Relaxed point defects in Ge15Si2 (F-43m)

Each is one defect in a periodic cell, named by the atoms that it adds and removes. Nearby atoms may have rearranged, and its site needn't be the most stable one. Unless it was free, the lattice is the bulk crystal's, which may come from another functional.

One Si vacancy (Ge60Si7, charge -1, atomic moments summing to 0.6 μB), loosely relaxed in r2SCAN:
67
Lattice="-7.5898 -7.5898 0 7.5898 -7.5898 0 0 0 15.1795" pbc="T T T"
Ge 2.886 -10.525 0.023
Ge -7.232 -7.665 0.043
Ge -2.86 -10.586 0.063
Ge 2.964 -4.723 0.059
Ge -4.305 -6.866 0.699
Ge 3.989 -8.489 0.903
Ge -0.91 -3.731 0.855
Ge 0.954 -11.673 1.143
Si -1.27 -1.373 1.381
Ge -2.444 -9.929 2.384
Ge 2.391 -5.177 2.391
Ge -3.089 -7.599 2.83
Ge 2.931 -7.512 2.916
Ge 0.058 -4.629 2.915
Ge -0.126 -10.416 2.969
Ge 0.857 -14.051 3.444
Ge 6.755 -8.357 3.671
Ge -3.831 -11.335 3.796
Ge -0.967 -6.665 3.834
Ge 0.848 -8.389 3.905
Ge -4.794 -7.545 4.618
Ge 0.042 -2.864 4.65
Ge -0.121 -12.157 4.704
Ge 4.671 -7.491 4.669
Ge -2.433 -12.736 5.209
Ge -5.233 -9.913 5.178
Si 1.382 -8.921 6.206
Si -1.425 -6.182 6.163
Ge 0.865 -11.225 6.735
Ge 3.69 -8.44 6.717
Ge -3.725 -6.682 6.674
Ge -0.899 -3.877 6.688
Ge -2.941 -12.231 7.542
Ge -4.691 -10.481 7.506
Ge -0.024 -7.553 7.574
Ge 2.899 -12.236 7.66
Ge 4.652 -10.498 7.66
Ge -3.691 -8.442 8.432
Ge 0.865 -3.901 8.446
Ge -0.894 -11.266 8.495
Ge 3.7 -6.7 8.491
Si -1.39 -8.955 8.961
Si 1.39 -6.203 8.973
Ge 2.381 -12.776 9.993
Ge 5.179 -9.99 9.996
Ge 0.054 -12.255 10.547
Ge 4.69 -7.65 10.541
Ge -4.669 -7.526 10.479
Ge -0.09 -2.957 10.497
Ge -0.847 -8.492 11.268
Ge 0.91 -6.734 11.279
Ge 3.78 -11.385 11.412
Ge 0.891 -0.924 11.445
Ge -0.843 -14.325 11.538
Ge -2.9 -7.555 12.204
Ge -0.088 -4.714 12.242
Ge 0.075 -10.531 12.317
Ge 2.957 -7.66 12.3
Ge 2.398 -9.991 12.845
Ge -2.418 -5.224 12.797
Si 1.466 -1.549 13.686
Si -1.208 -13.852 13.891
Ge -3.848 -8.626 14.169
Ge 4.027 -6.749 14.328
Ge 0.887 -3.8 14.283
Ge -0.748 -11.544 14.432
Ge -3.034 -4.744 15.129

One Si vacancy (Ge60Si7, charge -3, atomic moments summing to 0.5 μB), loosely relaxed in r2SCAN:
67
Lattice="-7.5898 -7.5898 0 7.5898 -7.5898 0 0 0 15.1795" pbc="T T T"
Ge -2.901 -10.531 0.056
Ge -7.414 -7.567 0.071
Ge 2.933 -4.679 0.066
Ge 3.945 -8.483 0.879
Ge -4.408 -6.706 0.884
Ge -0.924 -3.7 0.875
Ge 0.974 -11.798 1.014
Si -1.333 -1.366 1.392
Ge -2.406 -9.943 2.386
Ge 2.389 -5.186 2.395
Ge -0.066 -10.495 2.887
Ge -3.028 -7.597 2.854
Ge 2.918 -7.527 2.916
Ge 0.052 -4.662 2.919
Ge 0.968 -14.165 3.281
Ge 6.787 -8.373 3.682
Ge -3.797 -11.36 3.792
Ge 0.853 -8.454 3.896
Ge -0.936 -6.71 3.867
Ge -0.039 -12.267 4.628
Ge -4.764 -7.581 4.645
Ge 0.059 -2.893 4.645
Ge 4.685 -7.52 4.653
Ge -2.38 -12.766 5.182
Ge -5.205 -9.945 5.179
Si 1.395 -8.954 6.199
Si -1.397 -6.192 6.185
Ge 0.877 -11.265 6.683
Ge 3.694 -8.452 6.707
Ge -3.698 -6.713 6.684
Ge -0.875 -3.885 6.696
Ge -2.915 -12.249 7.517
Ge -4.669 -10.502 7.509
Ge 2.916 -12.253 7.646
Ge 0 -7.572 7.576
Ge 4.666 -10.506 7.657
Ge -0.87 -11.273 8.465
Ge -3.678 -8.458 8.451
Ge 3.701 -6.706 8.479
Ge 0.878 -3.897 8.466
Si -1.378 -8.966 8.964
Si 1.393 -6.204 8.978
Ge 2.393 -12.78 9.981
Ge -2.4 -2.402 9.996
Ge 0.061 -12.25 10.519
Ge 4.682 -7.65 10.531
Ge -4.661 -7.528 10.501
Ge -0.071 -2.932 10.521
Ge -0.868 -8.477 11.274
Ge 0.891 -6.712 11.286
Ge -3.799 -3.801 11.407
Ge -0.861 -14.303 11.522
Ge 0.889 -0.889 11.49
Ge 0.066 -10.522 12.286
Ge 2.936 -7.656 12.284
Ge -2.92 -7.553 12.259
Ge -0.084 -4.679 12.272
Ge 2.395 -9.989 12.818
Ge -2.416 -5.212 12.829
Si -1.311 -13.812 13.846
Si 1.41 -1.434 13.772
Ge -3.898 -8.485 14.309
Ge 3.956 -6.718 14.318
Ge 0.874 -3.716 14.311
Ge -0.794 -11.498 14.393
Ge 2.867 -10.512 15.171
Ge -3.013 -4.728 15.173

One interstitial Ge atom (Ge61Si8, charge +2), loosely relaxed in r2SCAN:
69
Lattice="-7.5898 -7.5898 0 7.5898 -7.5898 0 0 0 15.1795" pbc="T T T"
Ge 0.005 -15.171 0.041
Ge -2.919 -10.508 0.086
Ge 2.927 -4.66 0.09
Ge 0.895 -11.466 0.888
Ge 3.907 -8.457 0.906
Ge -3.884 -6.693 0.889
Ge -0.873 -3.677 0.91
Si 6.203 -8.963 1.416
Si -6.179 -6.179 1.383
Ge -2.369 -9.97 2.409
Ge 2.415 -5.169 2.422
Ge -0.035 -10.463 2.917
Ge -2.861 -7.626 2.901
Ge 2.932 -7.507 2.944
Ge 0.085 -4.645 2.943
Ge 0.842 -14.331 3.657
Ge 6.663 -8.506 3.742
Ge -3.766 -11.359 3.821
Ge 0.896 -8.438 3.929
Ge -0.857 -6.682 3.925
Ge -4.617 -7.704 4.638
Ge -0.098 -12.199 4.672
Ge 4.65 -7.532 4.71
Ge 0.061 -2.929 4.705
Ge -4.957 -5.019 5.044
Ge 5.163 -5.205 5.258
Ge 2.383 -2.437 5.256
Si 1.391 -8.93 6.232
Si -1.356 -6.193 6.228
Ge 0.831 -11.209 6.797
Ge 3.684 -8.455 6.762
Ge -3.627 -6.77 6.789
Ge -0.87 -3.892 6.755
Ge -0.007 -7.586 7.635
Ge 4.649 -4.684 7.588
Ge 2.903 -2.946 7.584
Ge 2.953 -12.213 7.741
Ge 4.704 -10.47 7.69
Ge 3.674 -6.723 8.527
Ge 0.864 -3.907 8.528
Ge -0.938 -11.288 8.563
Ge -3.718 -8.522 8.569
Si -1.396 -8.961 9.024
Si 1.378 -6.21 9.028
Ge -2.384 -2.39 10.031
Ge 2.358 -12.809 10.067
Ge 0.036 -12.261 10.576
Ge 4.663 -7.654 10.56
Ge -4.682 -7.542 10.585
Ge -0.065 -2.922 10.566
Ge -0.878 -8.46 11.326
Ge 0.877 -6.709 11.328
Ge -3.792 -3.793 11.411
Ge 6.697 -6.721 11.542
Ge 0.863 -0.879 11.549
Ge 0.068 -10.501 12.299
Ge 2.917 -7.648 12.301
Ge -2.916 -7.521 12.306
Ge -0.059 -4.664 12.304
Ge 2.396 -9.982 12.807
Ge -2.386 -5.186 12.815
Si -6.201 -8.971 13.845
Si 6.202 -6.201 13.839
Ge -0.88 -11.483 14.332
Ge -3.903 -8.466 14.336
Ge 3.903 -6.707 14.336
Ge 0.887 -3.685 14.339
Ge 2.937 -10.498 15.135
Ge -2.906 -4.648 15.139

One interstitial Ge atom (Ge61Si8, charge +4), loosely relaxed in r2SCAN:
69
Lattice="-7.5898 -7.5898 0 7.5898 -7.5898 0 0 0 15.1795" pbc="T T T"
Ge -2.928 -10.517 0.049
Ge -7.586 -7.589 -0.001
Ge 2.927 -4.665 0.044
Ge -3.901 -6.704 0.848
Ge 0.898 -11.49 0.857
Ge 3.91 -8.467 0.852
Ge -0.884 -3.682 0.85
Si 6.198 -8.974 1.357
Si -6.193 -6.203 1.356
Ge -2.39 -9.991 2.366
Ge 2.406 -5.191 2.36
Ge -2.894 -7.656 2.846
Ge 0.082 -4.671 2.85
Ge -0.064 -10.485 2.865
Ge 2.92 -7.523 2.872
Ge -6.723 -6.735 3.638
Ge -0.891 -0.89 3.654
Ge 0.882 -8.448 3.842
Ge -0.867 -6.697 3.801
Ge 3.799 -3.798 3.76
Ge -0.143 -12.301 4.526
Ge -4.682 -7.707 4.53
Ge 4.656 -7.539 4.606
Ge 0.098 -2.925 4.561
Ge 5.157 -5.221 5.162
Ge 2.396 -2.427 5.161
Si -1.277 -6.257 6.139
Si 1.373 -8.879 6.165
Ge 0.486 -11.063 6.521
Ge -3.52 -7.072 6.559
Ge 3.674 -8.406 6.663
Ge -0.71 -3.886 6.665
Ge -3.593 -4.804 7.286
Ge 4.611 -4.73 7.488
Ge 2.912 -2.95 7.505
Ge 0.035 -7.568 7.641
Ge -2.602 -2.635 7.625
Ge 1.806 -11.984 8.25
Ge -1.053 -11.236 8.524
Ge -3.677 -8.542 8.518
Ge 3.685 -6.744 8.488
Ge 0.928 -3.923 8.53
Si -1.373 -8.913 9.034
Si 1.413 -6.217 9.027
Ge -2.359 -2.389 10.034
Ge -5.275 -5.311 10.387
Ge 4.641 -7.66 10.532
Ge -0.053 -2.958 10.548
Ge -0.077 -12.238 10.634
Ge -4.664 -7.663 10.571
Ge -0.87 -8.429 11.324
Ge 0.894 -6.701 11.317
Ge 3.817 -11.336 11.456
Ge 6.667 -6.77 11.529
Ge 0.849 -0.916 11.53
Ge 0.055 -10.448 12.323
Ge 2.915 -7.635 12.286
Ge -2.913 -7.531 12.299
Ge -0.052 -4.679 12.291
Ge 2.385 -9.951 12.82
Ge -2.377 -5.197 12.809
Si 6.202 -6.206 13.815
Si 1.387 -1.389 13.821
Ge -0.884 -11.49 14.319
Ge -3.908 -8.476 14.313
Ge 3.904 -6.701 14.304
Ge 0.891 -3.689 14.308
Ge 2.934 -10.512 15.127
Ge -2.92 -4.663 15.122

One interstitial Ge atom (Ge61Si8, charge -2), relaxed in r2SCAN:
69
Lattice="-7.5898 -7.5898 0 7.5898 -7.5898 0 0 0 15.1795" pbc="T T T"
Ge -2.911 -10.538 0.072
Ge 2.916 -4.666 0.065
Ge 0.84 -11.531 0.875
Ge 3.869 -8.477 0.879
Ge -3.907 -6.732 0.879
Ge -0.912 -3.637 0.881
Si 1.353 -13.809 1.396
Si 6.164 -8.892 1.396
Ge -1.698 -13.453 1.696
Ge -2.372 -10.008 2.392
Ge 2.372 -5.174 2.388
Ge -0.042 -10.5 2.907
Ge -2.919 -7.672 2.93
Ge 2.926 -7.497 2.908
Ge 0.039 -4.633 2.927
Ge 0.869 -14.29 3.684
Ge 6.696 -8.425 3.676
Ge -3.786 -11.383 3.789
Ge 0.892 -8.44 3.901
Ge -0.879 -6.698 3.901
Ge -0.067 -12.249 4.634
Ge 4.682 -7.496 4.641
Ge -4.667 -7.648 4.672
Ge 0.049 -2.898 4.677
Ge -2.385 -12.773 5.194
Ge 2.394 -2.394 5.193
Si 1.409 -8.956 6.202
Si -1.378 -6.203 6.207
Ge 0.885 -11.266 6.686
Ge 3.717 -8.452 6.698
Ge -3.675 -6.711 6.713
Ge -0.865 -3.905 6.718
Ge -4.666 -10.506 7.529
Ge 4.666 -4.666 7.529
Ge 2.92 -12.255 7.643
Ge 0.018 -7.584 7.583
Ge -2.915 -2.92 7.647
Ge -0.872 -11.269 8.452
Ge -3.677 -8.461 8.47
Ge 3.703 -6.719 8.479
Ge 0.885 -3.902 8.473
Si -1.378 -8.963 8.958
Si 1.401 -6.203 8.979
Ge 2.383 -12.79 9.969
Ge -2.396 -2.403 9.985
Ge 0.056 -12.253 10.502
Ge 4.664 -7.663 10.532
Ge -4.664 -7.529 10.51
Ge -0.068 -2.93 10.509
Ge -0.877 -8.466 11.266
Ge 0.887 -6.714 11.273
Ge -3.797 -3.807 11.375
Ge -0.872 -14.303 11.494
Ge 0.879 -0.884 11.472
Ge 0.034 -10.522 12.259
Ge 2.911 -7.667 12.281
Ge -2.918 -7.527 12.256
Ge -0.062 -4.673 12.256
Ge 2.375 -10.009 12.77
Ge -2.391 -5.195 12.787
Si -6.177 -8.996 13.768
Si 6.181 -6.215 13.812
Ge -0.909 -11.526 14.313
Ge -3.877 -8.484 14.304
Ge 3.899 -6.708 14.34
Ge 0.859 -3.702 14.315
Ge 2.88 -10.536 15.109
Ge -2.942 -4.666 15.117
Ge 0.007 -0.037 15.142

One interstitial Ge atom (Ge61Si8, charge +1, atomic moments summing to 0.5 μB), loosely relaxed in r2SCAN:
69
Lattice="-7.5898 -7.5898 0 7.5898 -7.5898 0 0 0 15.1795" pbc="T T T"
Ge 0.001 -15.172 0.051
Ge -2.918 -10.512 0.096
Ge 2.923 -4.662 0.092
Ge 0.888 -11.472 0.906
Ge 3.897 -8.459 0.908
Ge -3.894 -6.698 0.905
Ge -0.879 -3.681 0.912
Si 1.402 -13.772 1.413
Si 6.193 -8.967 1.422
Ge -2.383 -9.984 2.427
Ge 2.396 -5.178 2.42
Ge -0.047 -10.484 2.942
Ge -2.884 -7.641 2.922
Ge 2.919 -7.515 2.949
Ge 0.068 -4.654 2.949
Ge 0.848 -14.302 3.697
Ge 6.669 -8.494 3.737
Ge -3.797 -11.368 3.83
Ge 0.883 -8.449 3.935
Ge -0.872 -6.692 3.932
Ge -0.08 -12.227 4.682
Ge -4.632 -7.667 4.666
Ge 4.648 -7.525 4.71
Ge 0.044 -2.926 4.702
Ge -4.757 -4.879 4.912
Ge 5.164 -5.194 5.249
Ge 2.37 -2.416 5.253
Si 1.389 -8.946 6.238
Si -1.37 -6.193 6.229
Ge 0.853 -11.24 6.76
Ge 3.684 -8.46 6.76
Ge -3.641 -6.736 6.783
Ge -0.877 -3.895 6.752
Ge -0.007 -7.588 7.634
Ge 4.65 -4.686 7.576
Ge 2.91 -2.94 7.584
Ge -4.63 -4.64 7.711
Ge -2.893 -2.894 7.693
Ge -0.918 -11.294 8.54
Ge 3.68 -6.725 8.527
Ge 0.87 -3.907 8.519
Ge -3.71 -8.51 8.551
Si -1.393 -8.969 9.023
Si 1.382 -6.21 9.025
Ge -2.386 -2.397 10.035
Ge 2.362 -12.8 10.05
Ge 0.039 -12.259 10.567
Ge 4.666 -7.66 10.563
Ge -4.675 -7.538 10.575
Ge -0.061 -2.925 10.562
Ge -0.876 -8.461 11.325
Ge 0.88 -6.709 11.327
Ge -3.797 -3.801 11.417
Ge 6.7 -6.719 11.542
Ge 0.87 -0.879 11.545
Ge 0.062 -10.506 12.297
Ge 2.916 -7.653 12.303
Ge -2.916 -7.525 12.309
Ge -0.06 -4.664 12.304
Ge 2.392 -9.987 12.812
Ge -2.386 -5.19 12.822
Si -6.202 -8.966 13.847
Si 6.203 -6.203 13.842
Ge -0.879 -11.486 14.337
Ge -3.901 -8.467 14.345
Ge 3.9 -6.707 14.337
Ge 0.884 -3.683 14.34
Ge 2.928 -10.504 15.142
Ge -2.914 -4.656 15.146

One interstitial Si atom (Ge60Si9, charge +2), loosely relaxed in r2SCAN:
69
Lattice="-7.5898 -7.5898 0 7.5898 -7.5898 0 0 0 15.1795" pbc="T T T"
Ge 7.556 -7.591 0.023
Ge -2.945 -10.52 0.081
Ge 2.9 -4.672 0.081
Ge 0.855 -11.486 0.891
Ge 3.871 -8.473 0.894
Ge -3.937 -6.71 0.898
Ge -0.913 -3.682 0.899
Si 1.355 -13.792 1.396
Si 6.168 -8.97 1.398
Ge -2.412 -9.991 2.407
Ge 2.373 -5.194 2.408
Ge -0.088 -10.512 2.936
Ge -2.943 -7.656 2.924
Ge 2.894 -7.528 2.934
Ge 0.046 -4.66 2.926
Ge 0.839 -14.288 3.693
Ge 6.673 -8.452 3.695
Ge 3.783 -3.8 3.803
Ge 0.86 -8.476 3.908
Ge -0.895 -6.717 3.874
Ge 0.059 -2.896 4.646
Ge -0.085 -12.249 4.685
Ge -4.714 -7.655 4.653
Ge 4.639 -7.52 4.678
Ge 5.178 -5.19 5.215
Ge 2.383 -2.404 5.201
Ge -3.183 -4.509 5.555
Si 1.347 -8.962 6.215
Si -1.393 -6.233 6.183
Ge 0.845 -11.27 6.731
Ge 3.64 -8.43 6.723
Ge -0.832 -3.836 6.739
Ge -3.796 -6.787 6.769
Ge 4.656 -4.679 7.542
Ge 2.905 -2.935 7.528
Si 2.837 -12.238 7.694
Ge 4.614 -10.455 7.719
Ge -0.02 -7.602 7.661
Ge -0.909 -11.281 8.497
Ge 3.675 -6.714 8.503
Ge -3.712 -8.528 8.584
Ge 0.906 -3.91 8.566
Si -1.404 -8.982 9.033
Si 1.379 -6.224 9.032
Ge -5.2 -5.204 10.026
Ge -2.385 -2.405 10.088
Ge 0.04 -12.259 10.523
Ge 4.65 -7.65 10.544
Ge -4.683 -7.531 10.584
Ge -0.06 -2.926 10.58
Ge -0.893 -8.477 11.333
Ge 0.864 -6.724 11.332
Ge -3.807 -3.813 11.438
Ge 6.689 -6.712 11.519
Ge 0.857 -0.869 11.543
Ge 0.049 -10.527 12.285
Ge 2.904 -7.665 12.293
Ge -2.929 -7.54 12.318
Ge -0.074 -4.682 12.311
Ge 2.371 -9.996 12.811
Ge -2.399 -5.211 12.833
Si 6.174 -6.208 13.818
Si 1.359 -1.385 13.838
Ge -0.906 -11.495 14.323
Ge -3.933 -8.478 14.342
Ge 3.877 -6.716 14.327
Ge 0.862 -3.69 14.339
Ge 2.898 -10.518 15.139
Ge -2.946 -4.671 15.15

One interstitial Si atom (Ge60Si9, charge +4), loosely relaxed in r2SCAN:
69
Lattice="-7.5898 -7.5898 0 7.5898 -7.5898 0 0 0 15.1795" pbc="T T T"
Ge -2.939 -10.538 0.068
Ge 2.906 -4.686 0.067
Ge 0.766 -11.117 0.793
Ge -3.54 -6.813 0.785
Si 2.141 -13.03 0.943
Ge 3.909 -8.398 0.91
Ge -0.799 -3.682 0.908
Si -1.41 -1.411 1.427
Si 0.629 -14.522 1.859
Ge -2.405 -10.002 2.396
Ge 2.39 -5.195 2.39
Ge 2.9 -7.516 2.942
Ge 0.073 -4.688 2.939
Ge -0.088 -10.459 2.989
Ge -2.88 -7.673 2.976
Ge 6.627 -8.542 3.809
Ge 3.784 -3.807 3.795
Ge 0.885 -8.443 3.956
Ge -0.87 -6.704 3.95
Ge 0.815 -14.353 4.18
Ge -4.6 -7.714 4.745
Ge 4.604 -7.508 4.706
Ge 0.087 -2.986 4.698
Ge -0.119 -12.175 4.76
Ge 5.16 -5.181 5.226
Ge 2.401 -2.439 5.221
Si 1.393 -8.958 6.246
Si -1.38 -6.203 6.24
Ge -0.887 -3.905 6.749
Ge 0.887 -11.247 6.769
Ge 3.682 -8.474 6.754
Ge -3.664 -6.712 6.761
Ge 2.921 -2.936 7.55
Ge 0 -7.589 7.609
Ge -4.669 -4.67 7.649
Ge 4.661 -4.672 7.554
Ge -2.926 -2.928 7.651
Ge -0.902 -11.277 8.477
Ge -3.685 -8.49 8.474
Ge 3.685 -6.707 8.481
Ge 0.884 -3.903 8.476
Si -1.389 -8.976 8.966
Si 1.389 -6.205 8.974
Ge -5.215 -5.216 9.962
Ge -2.394 -2.401 9.971
Ge 0.056 -12.272 10.484
Ge 4.668 -7.667 10.494
Ge -4.68 -7.54 10.487
Ge -0.075 -2.925 10.495
Ge -0.864 -8.458 11.248
Ge 0.882 -6.71 11.261
Ge -3.804 -3.807 11.331
Ge 6.701 -6.721 11.448
Ge 0.869 -0.884 11.453
Ge 0.056 -10.511 12.193
Ge 2.914 -7.652 12.226
Ge -2.912 -7.54 12.195
Ge -0.053 -4.67 12.225
Ge 2.383 -9.989 12.692
Ge -2.385 -5.205 12.687
Si 6.147 -6.182 13.726
Si 1.433 -1.444 13.724
Ge -0.933 -11.461 14.207
Ge -3.862 -8.524 14.21
Ge 3.869 -6.713 14.273
Ge 0.895 -3.723 14.272
Ge 2.985 -10.423 15.026
Ge -2.794 -4.624 15.025
Ge -0.126 -0.147 14.963

One interstitial Si atom (Ge60Si9, charge -2, atomic moments summing to 0.9 μB), loosely relaxed in r2SCAN:
69
Lattice="-7.5898 -7.5898 0 7.5898 -7.5898 0 0 0 15.1795" pbc="T T T"
Ge -2.935 -10.524 0.12
Ge 7.582 -7.583 0.057
Ge 2.902 -4.678 0.114
Ge 0.873 -11.488 0.934
Ge 3.886 -8.474 0.914
Ge -3.91 -6.714 0.941
Ge -0.897 -3.692 0.928
Si 1.388 -13.784 1.449
Si 6.186 -8.973 1.433
Ge 2.374 -5.208 2.446
Ge -2.392 -10.002 2.454
Ge -0.05 -10.52 2.982
Ge -2.936 -7.662 2.976
Ge 2.911 -7.547 2.967
Ge 0.039 -4.673 2.969
Ge 0.88 -14.294 3.744
Ge -0.885 -0.886 3.737
Ge 0.864 -8.466 3.945
Ge -0.91 -6.706 3.944
Ge 3.78 -3.807 3.855
Ge -0.06 -12.26 4.721
Ge -4.681 -7.639 4.722
Ge 4.658 -7.551 4.716
Ge 0.049 -2.932 4.71
Ge -3.799 -4.291 4.818
Ge 5.198 -5.216 5.246
Ge 2.379 -2.4 5.256
Si 1.375 -8.984 6.247
Si -1.461 -6.157 6.209
Ge -0.914 -3.898 6.743
Ge 0.896 -11.299 6.752
Ge 3.671 -8.493 6.751
Ge -3.72 -6.686 6.752
Ge -0.044 -7.579 7.599
Si -4.652 -4.658 7.568
Ge 4.667 -4.695 7.571
Ge 2.919 -2.951 7.589
Ge -2.955 -2.962 7.667
Ge -0.889 -11.284 8.514
Ge -3.712 -8.49 8.507
Ge 3.671 -6.733 8.512
Ge 0.863 -3.907 8.509
Si -1.406 -8.977 9.009
Si 1.362 -6.218 9.004
Ge 2.391 -12.778 9.919
Ge -2.404 -2.41 10.016
Ge 0.069 -12.261 10.544
Ge -4.68 -7.518 10.543
Ge 4.657 -7.675 10.561
Ge -0.067 -2.927 10.553
Ge -0.886 -8.468 11.313
Ge 0.869 -6.711 11.312
Ge -3.82 -3.819 11.399
Ge 6.688 -6.708 11.532
Ge 0.868 -0.871 11.535
Ge 0.04 -10.521 12.291
Ge 2.9 -7.668 12.302
Ge -2.931 -7.532 12.302
Ge -0.073 -4.668 12.301
Ge 2.375 -10.006 12.82
Ge -2.405 -5.196 12.827
Si 6.19 -6.205 13.834
Si 1.375 -1.379 13.842
Ge -0.889 -11.49 14.347
Ge 3.888 -6.718 14.335
Ge 0.865 -3.692 14.348
Ge -3.909 -8.469 14.356
Ge 2.91 -10.523 15.161
Ge -2.933 -4.677 15.163

One interstitial Si atom (Ge60Si9, charge -4), relaxed in r2SCAN:
69
Lattice="-7.5898 -7.5898 0 7.5898 -7.5898 0 0 0 15.1795" pbc="T T T"
Ge -2.913 -10.55 0.078
Ge 2.919 -4.668 0.072
Ge 0.831 -11.561 0.882
Ge 3.823 -8.498 0.858
Ge -3.904 -6.732 0.875
Ge -0.946 -3.542 0.902
Si 1.337 -13.836 1.384
Si 6.142 -8.728 1.398
Si 5.803 -5.932 1.791
Ge -2.365 -10.021 2.392
Ge 2.384 -5.15 2.39
Ge -0.029 -10.494 2.914
Ge -2.892 -7.677 2.908
Ge 2.959 -7.449 2.899
Ge 0.026 -4.623 2.9
Ge 0.863 -14.292 3.672
Ge 6.71 -8.43 3.69
Ge -3.789 -11.369 3.793
Ge 0.929 -8.432 3.89
Ge -0.863 -6.694 3.893
Ge -0.071 -12.239 4.62
Ge -4.668 -7.656 4.648
Ge 4.696 -7.458 4.632
Ge 0.031 -2.912 4.678
Ge -2.385 -12.753 5.185
Ge 2.372 -2.392 5.201
Si 1.43 -8.952 6.192
Si -1.383 -6.215 6.204
Ge 0.888 -11.258 6.668
Ge 3.741 -8.452 6.687
Ge -3.683 -6.722 6.692
Ge -0.868 -3.923 6.724
Ge -2.92 -12.258 7.532
Ge 2.918 -2.919 7.531
Ge 0.025 -7.585 7.583
Ge -4.672 -4.673 7.637
Ge -2.917 -2.928 7.65
Ge -0.868 -11.264 8.453
Ge -3.675 -8.463 8.456
Ge 3.71 -6.726 8.475
Ge 0.883 -3.913 8.481
Si -1.372 -8.96 8.955
Si 1.405 -6.205 8.984
Ge 2.378 -12.789 9.961
Ge -2.396 -2.412 9.989
Ge 0.042 -12.265 10.508
Ge 4.671 -7.671 10.533
Ge -4.661 -7.524 10.492
Ge -0.063 -2.933 10.515
Ge -0.87 -8.465 11.263
Ge 0.891 -6.705 11.28
Ge -3.807 -3.809 11.375
Ge -6.702 -8.474 11.461
Ge 6.703 -6.705 11.534
Ge -2.915 -7.525 12.246
Ge 0.015 -10.53 12.265
Ge 2.916 -7.674 12.29
Ge -0.068 -4.665 12.269
Ge 2.356 -10.016 12.774
Ge -2.396 -5.197 12.787
Si -6.141 -9.027 13.733
Si 6.186 -6.232 13.873
Ge -0.911 -11.549 14.322
Ge -3.86 -8.49 14.294
Ge 3.896 -6.724 14.348
Ge 0.855 -3.696 14.327
Ge 2.863 -10.567 15.107
Ge -7.536 -7.639 15.115
Ge -2.918 -4.678 15.123

One interstitial Si atom (Ge60Si9, charge -1, atomic moments summing to 1.3 μB), loosely relaxed in r2SCAN:
69
Lattice="-7.5898 -7.5898 0 7.5898 -7.5898 0 0 0 15.1795" pbc="T T T"
Ge -2.938 -10.519 0.116
Ge 7.578 -7.591 0.052
Ge 2.902 -4.676 0.113
Ge 0.868 -11.489 0.925
Ge 3.888 -8.476 0.918
Ge -3.913 -6.715 0.929
Ge -0.899 -3.695 0.925
Si 1.379 -13.793 1.437
Si 6.186 -8.977 1.429
Ge -2.403 -9.992 2.447
Ge 2.375 -5.201 2.444
Ge -0.071 -10.515 2.973
Ge -2.931 -7.65 2.968
Ge 2.91 -7.54 2.967
Ge 0.043 -4.668 2.967
Ge 0.87 -14.301 3.736
Ge 6.699 -8.476 3.73
Ge 3.78 -3.8 3.848
Ge 0.867 -8.47 3.949
Ge -0.899 -6.708 3.941
Ge -0.067 -12.26 4.715
Ge -4.677 -7.632 4.714
Ge 4.658 -7.546 4.713
Ge 0.051 -2.926 4.712
Ge -3.739 -4.263 4.851
Ge 5.191 -5.207 5.241
Ge 2.379 -2.394 5.246
Si 1.375 -8.986 6.249
Si -1.44 -6.184 6.222
Ge -0.905 -3.901 6.749
Ge 0.89 -11.299 6.755
Ge 3.671 -8.486 6.75
Ge -3.719 -6.71 6.765
Ge -0.035 -7.595 7.614
Si -4.659 -4.658 7.581
Ge 4.66 -4.687 7.57
Ge 2.906 -2.946 7.575
Ge 4.635 -10.54 7.674
Ge -0.891 -11.292 8.512
Ge -3.708 -8.501 8.523
Ge 3.671 -6.728 8.511
Ge 0.861 -3.915 8.517
Si -1.405 -8.988 9.012
Si 1.365 -6.226 9.008
Ge 2.395 -12.778 9.931
Ge 5.184 -9.991 10.022
Ge 0.073 -12.263 10.543
Ge -4.681 -7.519 10.55
Ge 4.661 -7.662 10.557
Ge -0.077 -2.924 10.558
Ge -0.892 -8.476 11.313
Ge 0.865 -6.718 11.317
Ge 3.771 -11.403 11.4
Ge 6.699 -6.711 11.533
Ge 0.87 -0.875 11.538
Ge 0.051 -10.521 12.295
Ge 2.905 -7.66 12.299
Ge -2.934 -7.533 12.3
Ge -0.077 -4.67 12.302
Ge 2.379 -9.998 12.815
Ge -2.409 -5.196 12.821
Si 6.19 -6.211 13.837
Si 1.371 -1.385 13.842
Ge -0.894 -11.492 14.346
Ge -3.918 -8.472 14.349
Ge 3.887 -6.719 14.342
Ge 0.864 -3.694 14.347
Ge 2.908 -10.519 15.15
Ge -2.935 -4.674 15.156
